Relaxed structures from a DFT study of an SnS-type monolayer of GeS; at -2% strain along the armchair axis with the other axis held

They can include metastable forms, forms that only their symmetry keeps from distorting, and reference structures, such as a clean host or a free molecule. Many lattices were held, and may come from another functional.

A free-standing sheet (2 Ge and 2 S atoms), relaxed in r2SCAN+rVV10:
4
Lattice="4.504 0 0 0 3.5349 0 0 0 17" pbc="T T F"
S 0.205 0 7.362
Ge 2.457 1.767 7.351
Ge 0.205 0 9.649
S 2.457 1.767 9.638

A free-standing sheet (2 Ge and 2 S atoms), relaxed in r2SCAN+rVV10:
4
Lattice="4.504 0 0 0 3.5349 0 0 0 17" pbc="T T F"
Ge 2.779 1.768 7.171
S 4.387 0 7.471
S 2.135 1.767 9.488
Ge 0.526 0 9.787

A free-standing sheet (2 Ge and 2 S atoms), relaxed in r2SCAN+rVV10:
4
Lattice="4.504 0 0 0 3.5349 0 0 0 17" pbc="T T F"
Ge 1.882 1.767 7.131
S 0.249 0 7.514
S 2.413 1.767 9.486
Ge 0.78 0 9.869

A free-standing sheet (2 Ge and 2 S atoms), relaxed in r2SCAN+rVV10:
4
Lattice="4.504 0 0 0 3.5349 0 0 0 17" pbc="T T F"
Ge 2.457 1.908 7.332
S 0.205 3.394 7.388
S 2.457 1.627 9.612
Ge 0.205 0.141 9.668

A free-standing sheet (2 Ge and 2 S atoms), relaxed in r2SCAN+rVV10 while held at one point of the path of reversal:
4
Lattice="4.504 0 0 0 3.5349 0 0 0 17" pbc="T T F"
Ge 1.88 1.767 7.108
S 0.248 0 7.495
S 2.413 1.768 9.464
Ge 0.782 0 9.85

A free-standing sheet (2 Ge and 2 S atoms), relaxed in r2SCAN:
4
Lattice="4.5963 0 0 0 3.5353 0 0 0 17" pbc="T T F"
S 0.209 0 7.359
Ge 2.507 1.768 7.366
Ge 0.209 0 9.634
S 2.507 1.768 9.641

A free-standing sheet (2 Ge and 2 S atoms), relaxed in r2SCAN:
4
Lattice="4.5963 0 0 0 3.5353 0 0 0 17" pbc="T T F"
Ge 2.854 1.768 7.172
S 4.459 0 7.479
S 2.161 1.768 9.48
Ge 0.555 3.534 9.786

A free-standing sheet (2 Ge and 2 S atoms), relaxed in r2SCAN:
4
Lattice="4.5963 0 0 0 3.5353 0 0 0 17" pbc="T T F"
Ge 1.902 1.768 7.132
S 0.273 0 7.508
S 2.443 1.768 9.492
Ge 0.814 0 9.868

A free-standing sheet (2 Ge and 2 S atoms), relaxed in r2SCAN:
4
Lattice="4.5963 0 0 0 3.5353 0 0 0 17" pbc="T T F"
Ge 2.507 1.934 7.344
S 0.209 3.369 7.392
S 2.507 1.601 9.608
Ge 0.209 0.167 9.656

A free-standing sheet (2 Ge and 2 S atoms), relaxed in r2SCAN while held at one point of the path of reversal:
4
Lattice="4.5963 0 0 0 3.5353 0 0 0 17" pbc="T T F"
Ge 1.9 1.767 7.109
S 0.273 0 7.49
S 2.443 1.768 9.469
Ge 0.816 3.535 9.849

A free-standing sheet (2 Ge and 2 S atoms), relaxed in PBEsol:
4
Lattice="3.9508 0 0 0 3.7362 0 0 0 17" pbc="T T F"
S 0.032 0.001 7.325
Ge 2.303 1.867 7.276
S 2.007 1.868 9.633
Ge 0.327 0 9.683

A free-standing sheet (2 Ge and 2 S atoms), relaxed in PBEsol:
4
Lattice="3.9508 0 0 0 3.7362 0 0 0 17" pbc="T T F"
S 0.18 0 7.316
Ge 2.15 1.868 7.335
Ge 0.185 0 9.665
S 2.154 1.868 9.684

A free-standing sheet (2 Ge and 2 S atoms), relaxed in PBEsol:
4
Lattice="3.9508 0 0 0 3.7362 0 0 0 17" pbc="T T F"
Ge 2.155 1.953 7.325
S 0.18 3.652 7.324
Ge 0.18 0.084 9.675
S 2.155 1.784 9.676

A free-standing sheet (2 Ge and 2 S atoms), relaxed in PBEsol while held at one point of the path of reversal:
4
Lattice="3.9508 0 0 0 3.7362 0 0 0 17" pbc="T T F"
Ge 2.156 1.954 7.312
S 0.179 3.651 7.312
Ge 0.178 0.085 9.663
S 2.155 1.783 9.663

A free-standing sheet (2 Ge and 2 S atoms), relaxed in LDA:
4
Lattice="3.8853 0 0 0 3.7149 0 0 0 17" pbc="T T F"
S 0.042 0.001 7.326
Ge 2.254 1.856 7.283
S 1.985 1.858 9.632
Ge 0.311 0 9.676

A free-standing sheet (2 Ge and 2 S atoms), relaxed in LDA:
4
Lattice="3.8853 0 0 0 3.7149 0 0 0 17" pbc="T T F"
S 0.177 0 7.323
Ge 2.119 1.857 7.334
Ge 0.177 0 9.666
S 2.119 1.857 9.677

A free-standing sheet (2 Ge and 2 S atoms), relaxed in LDA:
4
Lattice="3.8853 0 0 0 3.7149 0 0 0 17" pbc="T T F"
Ge 2.119 1.941 7.325
S 0.177 3.631 7.331
Ge 0.177 0.084 9.675
S 2.119 1.774 9.669

A free-standing sheet (2 Ge and 2 S atoms), relaxed in LDA while held at one point of the path of reversal:
4
Lattice="3.8853 0 0 0 3.7149 0 0 0 17" pbc="T T F"
Ge 2.119 1.941 7.309
S 0.177 3.631 7.316
Ge 0.177 0.083 9.66
S 2.119 1.774 9.653
